V3Cr3Sb2 (R32)

V3Cr3Sb2 was built from V3Mo3Sb2 (R32; itself a constructed crystal) by replacing Mo by Cr.

VASP relaxed the cell in r2SCAN, with PBE PAW potentials (V_sv, Cr, Sb), a 500 eV cutoff, Gaussian smearing of 0.1 eV. That geometry also served for RPA@r2SCAN (VASP). A copy was also relaxed with PBEsol (VASP).

Computing times, on virtual CPUs of a shared Intel Xeon server
Method | k-points | One run
r2SCAN (VASP) | 7×7×7 | not given
PBEsol (VASP) | 7×7×7 | not given
MGGAC (VASP) | 7×7×7 | not given
RPA@r2SCAN (VASP) | n/a | not given
PBEsol+DMFT (w2dynamics) | 8×8×8 | 9.7 min on 8 CPUs
One run is the wall time to compute the 8-atom cell from scratch, at fixed geometry with those k-points, plus any analysis of its bands, orbitals and charges, which differs between methods. The RPA's time for a cell covers about twenty starts of its program, on the primitive cell and several k-meshes, which count as one run. DMFT's k-points and times are for primitive cells, which can have fewer atoms, and one run covers its bands and all the iterations of its loop.

The properties listed below are for a state with no moment on Cr. The RPA's numerical error is about 5 meV per atom in a crystal with a clear gap and 15 in one without, or at times three times that, so it doesn't resolve smaller differences. Its formation energies count from magnetic elements whose own energies can be 0.1 to 0.2 eV per atom off. The density of states is a broadened average over interpolated bands, and can be 20% or more from the value at the Fermi level itself. A review of the runs doubts the formation energy, density of states and volume per atom from r2SCAN (VASP) and MGGAC (VASP), as a missing or small moment may come from starting with too little spin, or none.

data_V3Cr3Sb2
_symmetry_space_group_name_H-M 'R32'
_symmetry_Int_Tables_number 155
_cell_length_a 6.812
_cell_length_b 6.812
_cell_length_c 8.36
_cell_angle_alpha 90
_cell_angle_beta 90
_cell_angle_gamma 120
loop_
_atom_site_label
_atom_site_fract_x
_atom_site_fract_y
_atom_site_fract_z
V1 0 0.2446 0
Cr1 0 0.7449 0.5
Sb1 0 0 0.2568

Property | Method and value
Formation energy (eV/atom) | r2SCAN gives 0.047, PBEsol gives −0.080, RPA@r2SCAN gives −0.126
Volume per atom (Å³) | r2SCAN gives 14.00, PBEsol gives 13.76
Density of states at E_F (states/eV per atom) | r2SCAN gives 0.77, PBEsol gives 0.79

It has no band gap in r2SCAN, and the states at the Fermi level are mainly Cr d and V d. Dynamical mean-field theory (PBEsol+DMFT in w2dynamics; U = 4.5 eV and J = 0.7 eV on Cr d; U = 4.9 eV and J = 0.64 eV on V d; a static U of 2 eV on Sb p) describes the paramagnet at 600 K. Such results depend on U and J, and some true Mott insulators stay metals. The paramagnet is a Fermi liquid. It has a mass enhancement of 1.4 and no large unscreened d moment.

At 0 K, the machine-learned potential SevenNet-l3i5 finds no imaginary vibration in a supercell of 64 atoms. In r2SCAN it is unstable against its elements.